Relaxed point defects in Hg3CdSe4 (Pmn21)

Each is one defect in a periodic cell, named by the atoms that it adds and removes. Nearby atoms may have rearranged, and its site needn't be the most stable one. Unless it was free, the lattice is the bulk crystal's, which may come from another functional.

One interstitial Se atom (Cd6Hg18Se25, charge -2), relaxed in r2SCAN:
49
Lattice="0 7.5554 -7.1371 8.7254 0 -7.1371 -8.7254 -7.5554 -7.1371" pbc="T T T"
Cd 0.015 -1.263 -17.782
Se 0.129 1.262 -16.978
Se -2.127 -2.578 -16.903
Hg 2.07 -2.822 -14.464
Cd 4.373 1.282 -14.444
Hg 6.408 4.956 -14.375
Hg 0.265 1.365 -14.268
Hg 0.298 -6.446 -14.195
Hg -1.921 -2.864 -14.215
Cd -3.751 0.78 -14.248
Se -4.472 -1.732 -13.464
Se -2.113 2.866 -13.514
Se -2.133 -5.414 -13.432
Se 4.035 -1.13 -13.41
Se -1.392 -0.365 -13.375
Se 2.329 2.593 -13.338
Se 0.409 -3.144 -12.562
Hg 2.071 -4.842 -11.099
Hg -4.288 -1.127 -10.91
Cd -0.117 -1.117 -10.942
Hg -2.255 2.593 -10.911
Hg -2.029 -4.972 -10.77
Hg 6.611 2.534 -10.829
Hg 4.267 -1.226 -10.731
Hg -6.44 -5.128 -10.646
Hg 2.237 2.505 -10.647
Hg 4.412 6.315 -10.563
Se -6.491 -2.528 -9.884
Se -0.038 1.325 -9.877
Se -4.43 1.357 -9.939
Se -2.204 5.112 -9.867
Se -4.194 -6.286 -9.755
Se -2.214 -2.445 -9.834
Se 4.428 1.297 -9.779
Se 2.141 5.052 -9.799
Se 2.144 -2.398 -9.708
Hg -2.53 -2.275 -7.174
Hg 0.055 1.098 -7.227
Hg 2.14 -2.422 -7.133
Cd 4.34 1.102 -7.124
Hg 1.964 4.876 -7.099
Se -6.031 -5.534 -6.522
Se -2.157 2.429 -6.34
Se -0.112 -1.312 -6.208
Se 2.186 2.336 -6.21
Se -0.14 6.142 -6.172
Se 4.347 -1.346 -6.113
Cd 0.014 -1.206 -3.574
Se 0.023 1.272 -2.645

One interstitial Se atom (Cd6Hg18Se25), relaxed in r2SCAN:
49
Lattice="0 7.5554 -7.1371 8.7254 0 -7.1371 -8.7254 -7.5554 -7.1371" pbc="T T T"
Hg 2.26 2.479 -18.053
Cd 0.054 -1.304 -17.84
Se -2.22 -2.484 -17.128
Se 0.05 1.251 -17.076
Hg -2.252 -3.138 -14.632
Hg 2.3 -2.584 -14.498
Hg 0.177 1.339 -14.489
Cd 4.354 1.178 -14.359
Hg 0.015 -6.456 -14.289
Cd -4.247 1.031 -14.264
Hg 6.549 4.955 -14.346
Se -4.232 -1.512 -13.528
Se -2.309 -5.461 -13.369
Se -2.202 2.493 -13.408
Se 2.259 2.501 -13.394
Se 0.021 -2.665 -13.191
Se -0.791 -0.467 -12.849
Hg -4.156 -1.214 -10.909
Hg -2.105 -4.898 -10.774
Hg 6.575 2.505 -10.766
Hg -2.127 2.552 -10.76
Hg 4.251 6.408 -10.78
Hg 4.338 -1.212 -10.669
Hg 2.207 2.566 -10.736
Hg -6.436 -5.06 -10.634
Cd 0.064 -1.019 -10.364
Se -6.422 -2.467 -9.967
Se 2.152 -2.547 -9.896
Se -4.324 1.257 -9.867
Se -2.184 5.088 -9.857
Se -4.25 -6.274 -9.777
Se 4.359 1.298 -9.802
Se 2.168 5.075 -9.802
Se -2.117 -2.478 -9.738
Se 0.038 1.494 -9.592
Hg 2.115 -2.575 -7.252
Cd 4.184 1.032 -7.17
Hg -2.29 -2.565 -7.07
Hg 2.203 4.965 -7.116
Hg -0.006 1.209 -6.936
Se -6.449 -5.251 -6.402
Se 4.315 -1.43 -6.281
Se -2.251 2.446 -6.273
Se -4.442 -1.271 -6.226
Se -0.029 -1.348 -6.219
Se 2.201 2.442 -6.173
Se -0.004 6.145 -6.224
Cd 0.022 -1.231 -3.564
Se 0.02 1.281 -2.689

One interstitial Se atom (Cd6Hg18Se25, charge +2), loosely relaxed in r2SCAN:
49
Lattice="0 7.5554 -7.1371 8.7254 0 -7.1371 -8.7254 -7.5554 -7.1371" pbc="T T T"
Se 1.369 1.128 -19.756
Cd -0.115 -1.355 -18.03
Se 0.329 1.357 -17.605
Hg 3.007 2.937 -17.132
Se -2.249 -2.47 -17.018
Hg -0.632 -6.301 -14.572
Hg 2.063 -2.416 -14.489
Hg -2.465 -2.356 -14.417
Hg 6.305 4.769 -14.351
Cd -4.166 1.268 -14.22
Cd 4.413 1.027 -14.148
Hg 0.229 1.041 -13.63
Se -2.514 -4.938 -13.494
Se -4.612 -1.226 -13.472
Se -1.97 2.469 -13.414
Se 2.324 2.506 -13.415
Se -0.137 -1.495 -13.336
Hg -2.058 -5.054 -10.908
Hg -4.426 -1.338 -10.863
Hg -6.339 -5.06 -10.671
Cd -0.115 -1.315 -10.669
Hg 4.304 -1.107 -10.746
Hg -2.002 2.561 -10.738
Hg 2.313 2.551 -10.715
Hg 6.648 2.578 -10.731
Hg 4.262 6.4 -10.671
Se -2.276 -2.582 -9.867
Se -6.652 -2.504 -9.94
Se 0.108 1.212 -9.841
Se 4.447 1.314 -9.775
Se -2.321 5.024 -9.842
Se 2.129 5.045 -9.822
Se -4.195 -6.245 -9.736
Se -4.073 1.069 -9.674
Se 2.125 -2.299 -9.628
Hg -2.168 -2.575 -7.24
Cd 4.171 1.103 -7.155
Hg -0.015 1.178 -7.188
Hg 1.896 4.873 -7.181
Hg 2.028 -2.406 -6.918
Se -0.281 6.147 -6.395
Se -4.41 -1.458 -6.234
Se 4.311 -1.331 -6.185
Se -2.202 2.367 -6.224
Se 2.112 2.435 -6.189
Se -0.162 -1.277 -6.122
Se -5.878 -4.593 -5.826
Cd -0.096 -1.32 -3.452
Se 0.077 1.248 -2.758

One interstitial Se atom (Cd6Hg18Se25, charge -1, atomic moments summing to 0.7 μB), relaxed in r2SCAN:
49
Lattice="0 7.5554 -7.1371 8.7254 0 -7.1371 -8.7254 -7.5554 -7.1371" pbc="T T T"
Cd 0.043 -1.267 -17.819
Se 0.095 1.299 -17.098
Se -2.142 -2.523 -16.955
Hg 2.145 -2.672 -14.486
Hg 0.283 1.315 -14.485
Cd 4.4 1.213 -14.378
Hg -1.985 -2.748 -14.328
Hg 6.481 4.942 -14.336
Hg 0.081 -6.391 -14.186
Cd -3.998 0.905 -14.229
Se -2.271 -5.35 -13.453
Se -4.391 -1.613 -13.459
Se -2.168 2.682 -13.446
Se 2.301 2.495 -13.349
Se 4.329 6.153 -13.317
Se -1.221 -0.269 -13.145
Se 0.257 -2.957 -12.782
Hg 2.174 -4.841 -11.049
Hg -4.244 -1.122 -10.856
Hg -2.139 -4.982 -10.822
Hg 4.358 -1.235 -10.761
Cd -0.049 -1.133 -10.788
Hg -2.181 2.542 -10.803
Hg -6.48 -5.111 -10.659
Hg 2.195 2.524 -10.66
Hg 6.597 2.512 -10.735
Hg 4.363 6.339 -10.648
Se -6.467 -2.508 -9.925
Se -4.401 1.339 -9.877
Se -2.185 -2.489 -9.834
Se 2.167 -2.452 -9.809
Se -0.006 1.321 -9.755
Se 4.382 1.269 -9.802
Se 2.162 5.048 -9.796
Se -2.182 5.076 -9.845
Se -4.258 -6.293 -9.747
Hg 2.169 -2.585 -7.2
Hg -2.317 -2.41 -7.177
Cd 4.267 1.042 -7.156
Hg 0.018 1.141 -7.097
Hg 2.059 4.918 -7.102
Se -6.253 -5.417 -6.464
Se -4.522 -1.246 -6.288
Se -2.184 2.43 -6.262
Se -0.017 -1.353 -6.216
Se 2.189 2.38 -6.204
Se -0.085 6.158 -6.2
Cd 0.019 -1.242 -3.569
Se 0.016 1.246 -2.643

One interstitial Se atom (Cd6Hg18Se25, charge +1, atomic moments summing to 0.7 μB), relaxed in r2SCAN:
49
Lattice="0 7.5554 -7.1371 8.7254 0 -7.1371 -8.7254 -7.5554 -7.1371" pbc="T T T"
Cd -0.107 -1.481 -17.916
Se -2.313 -2.615 -17.042
Se -0.92 0.813 -16.634
Se 1.364 1.179 -16.334
Hg 2.32 -2.476 -14.487
Hg -2.204 -2.552 -14.409
Hg -0.093 -6.371 -14.315
Cd -4.397 1.235 -14.282
Cd 4.327 1.241 -14.307
Hg 6.551 5.046 -14.254
Hg -0.519 0.95 -13.633
Se -2.259 -5.079 -13.476
Se -4.358 -1.278 -13.456
Se 2.037 2.355 -13.446
Se 0.041 -1.516 -13.31
Se -2.36 2.647 -13.255
Hg 2.317 -4.655 -11.014
Hg -2.312 -4.857 -10.881
Hg -4.272 -1.071 -10.819
Hg 4.423 -1.135 -10.77
Hg 6.557 2.435 -10.798
Hg 2.246 2.622 -10.798
Hg 4.325 6.419 -10.76
Hg -6.55 -4.956 -10.742
Cd 0.033 -1.256 -10.646
Hg -2.058 2.657 -10.53
Se -6.507 -2.417 -9.964
Se 0.072 1.273 -9.851
Se 2.17 5.093 -9.855
Se -4.421 -6.229 -9.8
Se -2.18 -2.457 -9.834
Se 2.26 -2.361 -9.775
Se 4.344 1.323 -9.815
Se -4.275 1.367 -9.832
Se -2.159 5.175 -9.791
Hg -2.068 -2.433 -7.188
Hg -0.04 1.215 -7.186
Cd 4.284 1.183 -7.164
Hg 2.197 4.933 -7.207
Hg 2.203 -2.709 -7.119
Se -6.596 -5.015 -6.404
Se -4.316 -1.263 -6.285
Se 4.331 -1.307 -6.273
Se -2.216 2.489 -6.313
Se 2.153 2.466 -6.265
Se 0.044 6.258 -6.258
Se 0.089 -1.279 -6.235
Cd 0.02 -1.199 -3.582
Se 0.012 1.293 -2.698
